Relaxed structures from a DFT study of the 180° domain wall on (10-10) in wurtzite Al0.750In0.250N

They can include metastable forms and reference structures, such as a clean host or a free molecule. Learned potentials proposed many of the starting structures, and made any amorphous part.

The alloy with the wall at one place (81 Al, 27 In and 108 N atoms), relaxed in r2SCAN+rVV10:
216
Lattice="10.3238 0 0.006 0 9.6225 -0.0081 0.0139 1.5844 25.0487" pbc="T T T"
N 7.84 5.509 0.835
N 2.889 2.176 0.912
Al 4.812 5.593 0.919
N 2.854 5.7 0.884
N 8.131 8.555 0.867
Al 4.782 2.278 0.979
Al 10.013 2.287 1.027
In 10.033 5.52 0.961
Al 4.809 8.738 1.009
Al 10.025 8.745 0.981
N 8.1 2.46 1.099
N 2.903 8.729 1.233
N 5.525 7.142 1.686
Al 7.348 3.998 1.836
Al 7.404 7.081 1.763
In 7.398 0.639 1.854
N 0.295 0.7 1.88
Al 2.23 0.724 1.897
N 5.289 0.723 1.888
In 2.319 3.929 1.912
N 5.366 3.94 1.857
Al 2.22 7.14 1.91
N 0.226 3.774 1.979
N 0.337 7.269 1.957
N 8.066 4.099 3.603
N 7.987 7.096 3.627
Al 10.015 0.714 3.735
Al 4.759 0.775 3.707
N 2.859 0.879 3.69
Al 9.963 3.916 3.745
N 2.762 6.926 3.689
In 4.882 7.067 3.695
Al 9.93 7.111 3.717
N 8.165 0.575 3.809
Al 4.802 3.919 3.763
N 2.92 3.94 3.949
N 5.576 8.896 4.519
N 0.298 2.333 4.625
N 5.251 2.334 4.649
In 7.385 2.349 4.612
N 0.264 5.503 4.615
Al 7.452 5.551 4.621
N 0.077 8.703 4.608
Al 7.484 8.671 4.609
Al 2.223 2.355 4.691
Al 2.186 5.482 4.711
In 2.186 8.722 4.65
N 5.547 5.347 4.77
Al 10.018 5.515 6.45
N 8.126 5.645 6.39
N 8.038 8.533 6.441
Al 9.956 8.676 6.432
N 2.748 2.316 6.538
Al 10.102 2.348 6.474
Al 4.663 2.379 6.467
N 8.259 2.374 6.516
Al 4.761 5.449 6.513
N 2.837 5.529 6.512
In 4.85 8.69 6.507
N 2.745 8.718 6.697
N 0.272 0.672 7.236
N 0.344 7.108 7.236
N 5.356 0.919 7.325
Al 2.165 0.716 7.438
In 7.447 0.692 7.432
Al 7.387 7.047 7.401
Al 2.228 7.083 7.445
Al 2.235 3.945 7.451
N 5.211 3.894 7.465
N 0.303 3.952 7.452
In 7.363 3.988 7.473
N 5.484 6.899 7.477
N 2.607 0.723 9.298
In 10.004 0.728 9.309
In 4.772 0.776 9.329
N 2.855 3.938 9.266
Al 4.767 3.946 9.321
Al 10.024 3.94 9.328
Al 4.816 7.012 9.267
N 2.854 7.074 9.264
N 7.843 7.058 9.252
In 9.968 7.059 9.253
N 7.86 0.71 9.526
N 8.106 3.963 9.462
N 5.494 8.556 10.075
Al 2.211 2.386 10.162
Al 2.272 5.5 10.223
N 5.413 5.487 10.247
Al 7.36 8.638 10.194
Al 2.21 8.668 10.159
Al 7.399 2.396 10.267
N 0.341 2.462 10.279
N 5.505 2.508 10.312
N 0.379 5.396 10.299
Al 7.353 5.508 10.272
N 0.357 8.681 10.382
N 2.949 2.474 11.883
N 2.742 8.569 11.936
Al 9.978 2.369 12.043
N 8.105 2.491 11.988
N 8.053 8.527 11.956
Al 4.832 2.415 12.081
N 2.89 5.531 12.062
Al 4.815 5.477 12.09
N 8.05 5.503 12.087
Al 9.978 5.493 12.062
In 4.843 8.676 12.094
Al 9.959 8.661 12.113
N 0.348 3.92 12.799
Al 2.268 3.922 12.846
Al 7.393 3.925 12.924
Al 2.161 7.09 12.884
Al 7.433 7.065 12.943
In 2.282 10.379 12.908
N 5.464 3.931 12.954
N 5.528 6.936 13.008
N 0.229 7.071 12.969
N 0.019 10.344 13.012
In 7.569 10.342 12.967
N 5.301 0.88 13.074
N 2.498 3.68 14.698
N 7.493 3.693 14.807
Al 5.549 3.821 14.843
N 2.298 7.317 14.756
N 7.495 7.311 14.827
In 0.319 3.802 14.897
Al 0.387 7.194 14.878
Al 5.591 7.157 14.868
Al 0.313 10.292 14.935
Al 5.513 10.338 14.941
N 2.243 10.348 15.021
N 7.411 10.322 15.072
In 2.968 5.508 15.631
N 5.112 5.5 15.59
In 8.123 5.503 15.722
Al 2.952 8.774 15.734
Al 2.982 2.259 15.807
N 4.908 2.279 15.823
N 10.259 5.65 15.843
N 4.879 8.715 15.768
N 10.034 8.722 15.782
Al 8.127 8.777 15.793
N 9.954 2.113 15.945
Al 8.06 2.24 15.876
N 2.293 8.856 17.498
Al 5.523 2.229 17.64
N 2.29 2.26 17.632
N 2.302 5.346 17.647
Al 0.423 5.47 17.647
Al 0.395 8.763 17.576
Al 5.554 8.796 17.603
N 7.453 8.883 17.553
Al 0.374 2.229 17.683
N 7.464 2.297 17.705
In 5.52 5.449 17.666
N 7.621 5.308 17.761
N 10.279 7.129 18.414
N 4.741 3.679 18.492
Al 2.871 3.824 18.544
Al 2.944 10.305 18.508
Al 8.228 3.799 18.606
N 10.133 3.851 18.558
In 2.958 7.145 18.562
In 8.13 7.165 18.584
N 5.117 7.299 18.636
N 4.891 10.304 18.573
Al 8.115 10.336 18.558
N 10.049 10.286 18.585
N 2.26 4.024 20.333
N 2.264 10.099 20.288
In 5.616 3.827 20.409
Al 0.354 3.851 20.41
Al 5.579 10.24 20.402
Al 0.348 10.286 20.395
N 7.506 10.275 20.373
N 7.75 3.841 20.451
In 0.371 7.12 20.495
Al 5.564 7.17 20.471
N 2.465 7.101 20.6
N 7.493 7.097 20.613
N 4.811 5.608 21.192
In 2.94 2.245 21.282
Al 8.195 2.197 21.314
N 10.132 2.251 21.343
Al 2.944 5.488 21.341
Al 8.199 5.475 21.341
Al 3.018 8.687 21.345
N 10.078 5.314 21.439
N 4.951 8.73 21.388
Al 8.078 8.736 21.378
N 9.959 8.88 21.419
N 5.052 2.077 21.452
N 7.519 2.079 23.099
N 7.584 5.626 23.078
N 2.242 8.578 23.073
Al 0.355 8.719 23.146
Al 5.606 2.161 23.243
Al 0.37 2.3 23.21
N 2.22 2.411 23.246
Al 0.441 5.441 23.209
N 2.392 5.474 23.218
In 5.489 5.514 23.195
N 7.494 8.704 23.184
Al 5.581 8.754 23.231
N 10.067 7.088 23.878
Al 2.941 7.122 24.034
Al 8.133 7.131 24
Al 8.196 10.215 24.048
N 4.928 3.7 24.13
Al 2.953 3.867 24.097
In 8.097 3.872 24.051
N 4.843 7.273 24.104
N 10.161 10.3 24.095
N 10.271 3.882 24.178
In 2.852 10.271 24.155
N 5.055 10.285 24.183

The alloy with the wall at one place (81 Al, 27 In and 108 N atoms), relaxed in r2SCAN+rVV10:
216
Lattice="10.3238 0 -0.0085 0 9.6225 -0.0083 -0.0213 1.5837 25.0426" pbc="T T T"
N 7.836 8.527 0.818
Al 4.731 2.369 0.933
N 2.822 2.533 0.861
N 8.037 2.522 0.884
N 2.823 8.514 0.854
Al 4.772 8.656 0.911
Al 9.943 2.404 0.971
Al 4.812 5.546 1.019
Al 10.016 5.506 1.02
In 10.01 8.633 0.985
N 2.911 5.533 1.137
N 8.088 5.559 1.128
In 2.191 0.722 1.738
N 5.216 0.714 1.658
In 7.362 0.717 1.773
N 5.449 3.921 1.848
Al 7.378 3.99 1.845
N 0.057 0.859 1.935
N 0.293 3.936 1.867
Al 2.199 3.983 1.854
Al 2.267 7.072 1.947
N 5.415 7.113 1.896
Al 7.343 7.096 1.905
N 0.376 6.944 2.034
N 2.875 4.072 3.607
N 8.041 4.086 3.616
In 4.786 0.656 3.731
Al 9.912 0.684 3.744
Al 4.773 4.001 3.681
Al 9.941 3.977 3.664
Al 4.801 7.063 3.713
N 8.044 7.099 3.724
N 2.686 0.533 3.757
N 8.033 0.548 3.805
N 2.858 7.126 3.78
Al 9.957 7.063 3.769
N 0.064 2.348 4.501
N 5.586 8.52 4.544
Al 2.23 5.52 4.617
N 5.451 5.515 4.629
Al 7.381 5.546 4.615
Al 2.107 8.666 4.644
In 2.213 2.356 4.662
In 7.36 2.372 4.659
N 5.2 2.497 4.72
N 0.279 5.498 4.691
Al 7.444 8.628 4.671
N 0.183 8.68 4.663
N 2.943 5.338 6.379
N 7.978 5.466 6.449
N 2.708 8.847 6.401
Al 4.856 5.445 6.475
Al 9.906 5.518 6.481
In 4.825 8.668 6.5
N 7.948 8.697 6.543
Al 9.88 8.676 6.495
Al 4.767 2.374 6.561
In 9.982 2.354 6.579
N 2.835 2.275 6.703
N 7.886 2.351 6.687
N 5.513 0.845 7.349
Al 2.146 0.669 7.438
Al 7.382 0.727 7.425
Al 2.263 3.91 7.432
N 5.429 3.922 7.444
Al 7.406 7.035 7.413
N 0.013 7.093 7.438
In 2.145 7.057 7.37
N 0.265 0.512 7.455
Al 7.332 3.941 7.455
N 0.361 4.141 7.524
N 5.485 6.924 7.519
Al 9.97 0.677 9.217
N 8.079 0.855 9.186
N 2.955 3.759 9.173
N 8.011 3.938 9.245
N 8.017 6.91 9.211
N 2.609 0.661 9.281
In 4.743 0.713 9.339
Al 4.839 3.902 9.262
Al 9.925 3.998 9.264
Al 9.895 7.048 9.298
Al 4.816 7.074 9.306
N 2.937 7.261 9.313
N 0.234 2.338 9.908
Al 2.147 2.31 10.046
Al 7.453 2.365 10.134
Al 7.306 5.435 10.133
N 5.555 2.449 10.209
In 2.349 5.468 10.234
N 5.345 5.489 10.152
N 0.135 8.686 10.183
Al 2.119 8.701 10.157
In 7.502 8.717 10.164
N 0.136 5.516 10.28
N 5.337 8.56 10.291
N 2.332 2.453 11.898
In 0.161 2.308 12.048
N 7.329 5.321 12.007
N 2.226 8.58 12.019
Al 5.59 2.332 12.069
N 7.58 2.313 12.075
Al 5.424 5.487 12.059
Al 0.322 8.663 12.123
Al 0.369 5.537 12.183
Al 5.493 8.707 12.156
N 7.374 8.847 12.268
N 2.276 5.504 12.355
N 4.799 3.87 12.812
Al 2.905 3.862 12.97
Al 8.093 3.909 12.965
In 8.068 7.019 12.992
Al 2.917 7.135 13.017
N 4.856 7.109 12.989
N 10.175 7.112 13.033
In 2.904 10.35 12.966
N 5.035 10.366 12.978
Al 8.053 10.372 13.045
N 9.96 4.071 13.067
N 9.974 10.151 13.1
N 2.204 3.664 14.751
In 5.536 3.835 14.811
Al 0.291 3.862 14.842
N 7.673 3.902 14.806
Al 5.448 7.136 14.83
N 2.265 7.304 14.792
Al 5.478 10.333 14.847
N 7.374 10.525 14.799
Al 0.392 7.154 14.858
Al 0.341 10.294 14.895
N 7.329 6.918 14.968
N 2.222 10.309 15.001
N 4.845 5.609 15.645
In 2.77 5.474 15.749
N 10.138 5.517 15.733
N 4.851 8.747 15.713
In 8.047 8.742 15.748
Al 2.856 2.239 15.82
Al 8.103 2.345 15.76
N 10.024 2.258 15.762
Al 8.172 5.447 15.76
N 10.182 8.715 15.798
Al 2.915 8.752 15.795
N 4.757 2.14 15.859
N 7.339 2.426 17.502
N 7.599 5.339 17.538
Al 5.431 2.231 17.634
Al 0.368 2.275 17.576
N 2.274 2.3 17.64
Al 0.346 5.464 17.589
In 5.482 5.466 17.627
Al 0.459 8.736 17.599
N 2.353 8.731 17.641
Al 5.341 8.78 17.589
N 7.195 8.741 17.662
N 2.245 5.452 17.838
N 9.971 3.853 18.345
N 10.225 7.119 18.362
N 4.727 7.251 18.441
Al 8.066 3.844 18.506
N 4.808 3.706 18.618
Al 2.918 3.829 18.593
Al 2.868 7.12 18.569
In 8.108 7.097 18.561
Al 2.885 10.338 18.573
N 4.819 10.325 18.605
N 10.226 10.309 18.55
In 8.072 10.385 18.601
In 0.312 3.831 20.379
N 2.43 3.825 20.41
Al 5.476 3.791 20.393
N 7.453 3.854 20.363
In 5.434 7.173 20.429
Al 0.348 10.325 20.439
N 2.276 10.345 20.399
In 0.357 7.124 20.453
N 2.503 7.118 20.452
Al 5.423 10.351 20.454
N 7.58 7.105 20.624
N 7.324 10.341 20.579
N 4.793 5.322 21.209
Al 2.933 5.427 21.272
Al 8.067 5.426 21.337
Al 2.903 8.786 21.312
N 9.917 2.143 21.402
Al 2.94 2.268 21.355
N 4.862 2.282 21.383
Al 8.006 2.282 21.393
Al 8.049 8.784 21.372
N 9.945 8.862 21.378
N 9.929 5.465 21.497
N 4.769 8.896 21.455
N 2.229 5.33 23.039
N 2.172 8.885 23.037
N 7.548 5.315 23.109
N 7.339 8.868 23.088
Al 0.305 2.262 23.181
N 2.232 2.265 23.172
Al 5.469 2.254 23.215
N 7.399 2.315 23.226
Al 0.325 5.438 23.238
In 5.444 5.453 23.215
Al 0.297 8.767 23.157
Al 5.456 8.808 23.212
N 9.938 10.315 23.927
Al 2.853 3.847 24.02
Al 2.892 10.309 24.01
Al 8.013 10.326 24.013
N 4.752 3.713 24.121
N 10.063 3.842 24.098
Al 8.123 3.852 24.06
In 2.72 7.133 24.073
In 7.997 7.135 24.062
N 10.267 7.121 24.136
N 4.816 10.328 24.069
N 4.978 7.273 24.191

The alloy with the wall at one place (81 Al, 27 In and 108 N atoms), relaxed in r2SCAN+rVV10:
216
Lattice="10.3238 0 0 0 9.6225 0 -0.0419 1.562 25.0439" pbc="T T T"
N 7.835 8.529 0.814
Al 4.729 2.369 0.93
N 2.82 2.533 0.861
N 8.036 2.523 0.881
N 2.822 8.518 0.857
Al 4.771 8.658 0.911
Al 9.942 2.405 0.983
Al 4.809 5.547 1.012
Al 10.014 5.507 1.032
In 10.009 8.637 0.994
N 2.908 5.534 1.138
N 8.087 5.561 1.122
In 2.192 0.724 1.744
N 5.213 0.716 1.657
In 7.358 0.718 1.768
N 5.447 3.924 1.839
Al 7.377 3.992 1.839
N 0.059 0.86 1.94
N 0.289 3.936 1.873
Al 2.194 3.983 1.851
Al 2.264 7.074 1.946
N 5.412 7.111 1.885
Al 7.341 7.097 1.898
N 0.373 6.949 2.036
N 2.866 4.072 3.605
N 8.039 4.09 3.611
In 4.787 0.665 3.733
Al 4.765 4.007 3.667
Al 9.937 3.978 3.684
Al 4.799 7.062 3.7
N 8.044 7.1 3.715
N 2.686 0.541 3.768
N 8.032 0.554 3.798
Al 9.912 0.688 3.76
N 2.853 7.13 3.783
Al 9.955 7.069 3.783
N 0.057 2.346 4.519
N 5.593 8.518 4.515
In 7.354 2.377 4.646
Al 2.214 5.518 4.608
N 5.443 5.515 4.617
Al 7.371 5.55 4.602
Al 2.099 8.673 4.644
In 2.202 2.362 4.673
N 5.194 2.514 4.705
N 0.27 5.508 4.692
Al 7.449 8.629 4.654
N 0.179 8.686 4.679
N 2.935 5.316 6.371
N 7.968 5.471 6.439
N 2.715 8.851 6.403
Al 4.742 2.395 6.546
Al 4.84 5.429 6.466
Al 9.884 5.53 6.499
In 4.816 8.642 6.463
N 7.957 8.701 6.525
Al 9.889 8.678 6.545
In 9.971 2.312 6.621
N 2.84 2.294 6.723
N 7.888 2.348 6.676
N 5.471 0.838 7.221
In 2.188 7.048 7.323
Al 7.349 0.718 7.353
Al 2.219 3.91 7.421
N 5.407 3.918 7.431
Al 7.329 3.943 7.41
Al 7.414 7.042 7.379
N 0.316 0.503 7.491
Al 2.218 0.678 7.454
N 0.315 4.127 7.452
N 5.461 6.911 7.462
N -0.013 7.091 7.463
N 7.526 0.835 9.198
In 5.358 0.69 9.329
N 2.24 3.786 9.286
Al 0.339 3.943 9.325
Al 5.558 3.932 9.338
N 7.487 3.915 9.296
N 7.481 6.947 9.271
Al 5.565 7.015 9.348
Al 0.408 0.658 9.358
N 2.389 0.683 9.38
Al 0.283 7.105 9.375
N 2.168 7.207 9.404
N 9.994 2.295 9.986
Al 8.098 2.337 10.113
Al 2.947 2.328 10.186
Al 8.102 5.433 10.201
N 5.043 5.485 10.238
In 8.106 8.737 10.194
N 4.837 2.476 10.281
In 2.935 5.482 10.3
N 10.051 5.497 10.296
N 4.817 8.503 10.297
Al 2.891 8.678 10.252
N 10.22 8.724 10.296
In 0.275 2.295 12.042
Al 5.556 2.337 12.028
N 7.526 2.317 11.995
N 2.382 2.442 11.958
N 7.403 5.336 11.968
N 2.292 8.582 12.036
Al 0.371 5.524 12.145
Al 5.512 5.483 12.06
Al 0.4 8.668 12.124
Al 5.466 8.69 12.104
N 7.329 8.848 12.164
N 2.261 5.497 12.325
N 4.835 3.892 12.836
Al 8.105 3.889 12.945
Al 2.928 3.883 13.007
Al 2.93 7.111 13.04
N 4.884 7.093 12.991
In 8.081 7.058 12.986
N 10.202 7.111 13.03
In 2.934 10.337 13.037
N 5.057 10.354 12.968
Al 8.027 10.372 12.993
N 9.979 4.045 13.062
N 9.978 10.151 13.1
N 2.216 3.67 14.769
In 5.554 3.831 14.825
Al 0.297 3.858 14.835
N 7.689 3.896 14.789
Al 5.462 7.134 14.829
N 2.277 7.295 14.805
Al 5.495 10.326 14.834
N 7.389 10.52 14.769
Al 0.401 7.146 14.852
Al 0.333 10.291 14.893
N 7.344 6.922 14.957
N 2.216 10.305 15.036
Al 8.114 2.338 15.746
Al 8.185 5.444 15.747
N 10.146 5.512 15.738
N 4.86 5.61 15.654
N 4.859 8.746 15.712
In 8.057 8.745 15.745
Al 2.864 2.238 15.835
N 10.032 2.255 15.772
In 2.785 5.472 15.772
Al 2.923 8.745 15.81
N 10.189 8.707 15.805
N 4.765 2.13 15.856
N 7.346 2.42 17.49
N 7.609 5.336 17.527
Al 5.437 2.226 17.631
Al 0.373 2.272 17.576
N 2.28 2.299 17.65
Al 0.349 5.461 17.588
In 5.492 5.465 17.634
Al 0.465 8.731 17.598
Al 5.347 8.778 17.589
N 2.358 8.725 17.651
N 7.202 8.74 17.656
N 2.248 5.45 17.851
N 9.976 3.849 18.353
N 10.229 7.115 18.37
N 4.733 7.25 18.444
Al 8.072 3.84 18.497
N 4.815 3.701 18.616
Al 2.924 3.827 18.601
Al 2.874 7.118 18.578
In 8.113 7.094 18.555
Al 2.89 10.335 18.578
N 4.824 10.322 18.605
N 10.231 10.305 18.558
In 8.077 10.384 18.598
In 0.316 3.83 20.379
N 2.434 3.823 20.415
Al 5.48 3.788 20.392
N 7.457 3.852 20.357
In 5.439 7.173 20.432
Al 0.351 10.323 20.439
N 2.279 10.343 20.402
In 0.36 7.123 20.453
N 2.507 7.117 20.458
Al 5.427 10.35 20.453
N 7.585 7.104 20.619
N 7.328 10.339 20.576
N 4.796 5.32 21.207
Al 2.936 5.425 21.275
Al 8.07 5.424 21.333
Al 2.905 8.785 21.315
N 9.919 2.141 21.409
Al 2.943 2.266 21.358
N 4.865 2.28 21.382
Al 8.009 2.281 21.39
Al 8.052 8.783 21.369
N 9.948 8.86 21.387
N 9.932 5.463 21.505
N 4.772 8.896 21.455
N 2.229 5.328 23.04
N 2.173 8.886 23.039
N 7.55 5.314 23.105
N 7.341 8.867 23.084
Al 0.306 2.261 23.181
N 2.232 2.264 23.173
Al 5.47 2.253 23.214
N 7.4 2.314 23.223
Al 0.326 5.437 23.238
In 5.446 5.451 23.214
Al 0.299 8.767 23.158
Al 5.457 8.807 23.212
N 9.939 10.315 23.936
Al 2.852 3.846 24.02
Al 2.891 10.31 24.012
Al 8.015 10.326 24.01
N 4.751 3.712 24.119
N 10.064 3.841 24.108
Al 8.125 3.852 24.058
In 2.718 7.132 24.073
In 8 7.133 24.058
N 10.269 7.121 24.146
N 4.816 10.328 24.069
N 4.975 7.272 24.185

The alloy with the wall at one place (81 Al, 27 In and 108 N atoms), relaxed in r2SCAN+rVV10:
216
Lattice="10.3238 0 0 0 9.6225 0 -0.0419 1.562 25.0439" pbc="T T T"
N 7.845 8.525 0.816
Al 4.741 2.367 0.939
N 2.832 2.531 0.87
N 8.046 2.522 0.883
N 2.833 8.515 0.863
Al 4.781 8.656 0.918
Al 9.953 2.404 0.979
Al 4.822 5.546 1.024
Al 10.024 5.505 1.03
In 10.02 8.631 0.993
N 2.921 5.533 1.146
N 8.097 5.559 1.127
In 2.202 0.722 1.749
N 5.226 0.713 1.665
In 7.373 0.716 1.77
Al 7.389 3.99 1.845
N 0.068 0.857 1.933
N 0.303 3.935 1.868
N 5.459 3.921 1.852
Al 2.209 3.982 1.86
N 5.425 7.113 1.9
Al 7.354 7.096 1.906
N 0.385 6.944 2.037
Al 2.277 7.072 1.955
N 2.884 4.072 3.613
N 8.053 4.087 3.616
In 4.798 0.657 3.738
Al 4.781 4.003 3.683
Al 9.952 3.977 3.673
Al 4.811 7.062 3.716
N 8.056 7.099 3.723
N 2.699 0.535 3.769
N 8.044 0.548 3.801
Al 9.924 0.684 3.75
N 2.868 7.128 3.789
Al 9.968 7.064 3.782
N 0.08 2.347 4.497
N 5.598 8.518 4.547
Al 2.238 5.52 4.625
N 5.462 5.515 4.632
Al 7.393 5.546 4.616
In 2.229 2.358 4.678
In 7.367 2.372 4.651
N 5.207 2.501 4.724
N 0.288 5.497 4.693
Al 7.457 8.628 4.669
N 0.195 8.684 4.665
Al 2.119 8.669 4.656
N 2.95 5.336 6.384
N 7.99 5.468 6.449
N 2.716 8.852 6.418
Al 4.862 5.444 6.475
Al 9.918 5.516 6.492
In 4.834 8.659 6.5
N 7.963 8.697 6.537
Al 9.894 8.682 6.505
In 9.989 2.347 6.577
Al 4.779 2.379 6.565
N 2.851 2.276 6.723
N 7.894 2.353 6.676
N 5.536 0.841 7.329
Al 7.408 0.725 7.42
Al 7.418 7.038 7.413
N 0.03 7.099 7.427
In 2.165 7.056 7.388
N 0.273 0.518 7.474
Al 2.153 0.675 7.464
Al 2.275 3.912 7.453
N 5.436 3.929 7.454
Al 7.341 3.942 7.45
N 0.368 4.124 7.521
N 5.494 6.915 7.528
N 8.091 0.858 9.183
N 2.954 3.798 9.2
N 8.007 3.92 9.232
N 8.023 6.939 9.205
N 2.613 0.669 9.31
In 4.743 0.704 9.29
Al 10.006 0.687 9.257
Al 4.847 3.935 9.273
Al 9.932 3.964 9.258
Al 4.834 7.043 9.316
Al 9.902 7.081 9.28
N 2.947 7.237 9.332
N 0.302 2.344 9.999
Al 2.201 2.329 10.12
Al 7.391 2.357 10.122
N 5.503 2.442 10.213
Al 7.369 5.441 10.154
N 0.119 5.52 10.216
N 5.413 5.495 10.242
N 0.197 8.686 10.221
Al 2.15 8.696 10.207
In 7.446 8.733 10.178
In 2.245 5.478 10.281
N 5.346 8.559 10.288
N 2.903 2.49 11.902
N 8.079 5.331 11.904
N 7.822 2.291 11.967
In 9.948 2.277 12.046
Al 4.829 2.377 11.966
Al 9.956 5.506 12.047
N 2.847 8.553 11.957
Al 4.799 5.527 12.095
Al 4.736 8.646 12.056
Al 9.999 8.712 12.106
N 8.127 8.912 12.185
N 2.913 5.508 12.316
N 5.487 3.922 12.775
Al 7.39 3.878 12.852
N 0.212 7.089 12.934
In 7.465 7.06 12.91
N 5.274 10.327 12.89
Al 7.262 10.4 12.905
Al 2.228 3.904 12.979
N 0.32 4.041 12.983
Al 2.197 7.116 12.968
N 5.288 7.126 12.985
In 2.425 10.345 12.988
N 0.251 10.183 13.082
N 7.705 3.904 14.735
N 2.22 7.308 14.832
N 7.309 10.534 14.772
N 2.237 3.664 14.856
In 5.483 3.831 14.876
Al 0.307 3.852 14.867
Al 0.338 7.146 14.865
Al 5.468 7.148 14.874
Al 0.393 10.299 14.943
Al 5.408 10.318 14.857
N 7.374 6.937 15.004
N 2.283 10.309 15.113
Al 8.099 2.346 15.701
Al 8.186 5.431 15.724
N 10.13 5.505 15.734
N 4.848 5.628 15.667
N 4.843 8.734 15.734
In 8.052 8.787 15.71
N 10.021 2.25 15.771
In 2.78 5.5 15.764
Al 2.925 8.728 15.828
N 10.17 8.721 15.805
N 4.761 2.131 15.888
Al 2.881 2.244 15.884
N 7.353 2.422 17.475
N 7.607 5.326 17.514
Al 0.37 2.272 17.586
Al 0.349 5.46 17.589
In 5.495 5.466 17.649
Al 0.46 8.728 17.603
N 7.205 8.749 17.64
Al 5.353 8.78 17.605
Al 5.452 2.224 17.652
N 2.275 2.298 17.683
N 2.353 8.716 17.669
N 2.248 5.452 17.854
N 9.977 3.851 18.355
N 10.223 7.112 18.366
Al 8.074 3.838 18.49
In 8.107 7.095 18.531
N 4.736 7.251 18.456
N 4.817 3.701 18.625
Al 2.923 3.831 18.612
Al 2.875 7.114 18.59
Al 2.888 10.33 18.592
N 4.827 10.321 18.616
N 10.231 10.303 18.562
In 8.078 10.385 18.592
In 0.32 3.829 20.381
N 2.438 3.825 20.426
Al 5.485 3.788 20.401
N 7.461 3.85 20.355
In 0.359 7.121 20.449
In 5.447 7.172 20.442
Al 0.355 10.321 20.443
N 2.282 10.34 20.415
N 2.507 7.115 20.468
Al 5.432 10.348 20.463
N 7.595 7.103 20.607
N 7.334 10.338 20.575
N 4.801 5.32 21.216
Al 2.94 5.426 21.286
Al 8.077 5.424 21.33
Al 2.909 8.782 21.324
N 9.925 2.141 21.412
Al 2.948 2.265 21.365
N 4.871 2.279 21.39
Al 8.015 2.28 21.391
Al 8.059 8.78 21.365
N 9.954 8.858 21.389
N 9.938 5.463 21.507
N 4.776 8.894 21.464
N 2.18 8.883 23.048
N 2.238 5.328 23.051
N 7.557 5.314 23.104
N 7.349 8.864 23.083
Al 0.314 2.26 23.183
N 2.24 2.263 23.181
Al 5.478 2.252 23.221
N 7.407 2.313 23.224
Al 0.333 5.437 23.239
In 5.454 5.45 23.222
Al 0.306 8.764 23.16
Al 5.465 8.806 23.219
N 9.946 10.313 23.936
Al 2.861 3.845 24.029
Al 2.9 10.308 24.019
Al 8.023 10.323 24.011
N 4.761 3.711 24.128
N 10.071 3.841 24.107
Al 8.132 3.852 24.057
In 2.728 7.131 24.082
In 8.007 7.132 24.061
N 10.275 7.12 24.146
N 4.826 10.326 24.076
N 4.988 7.271 24.196
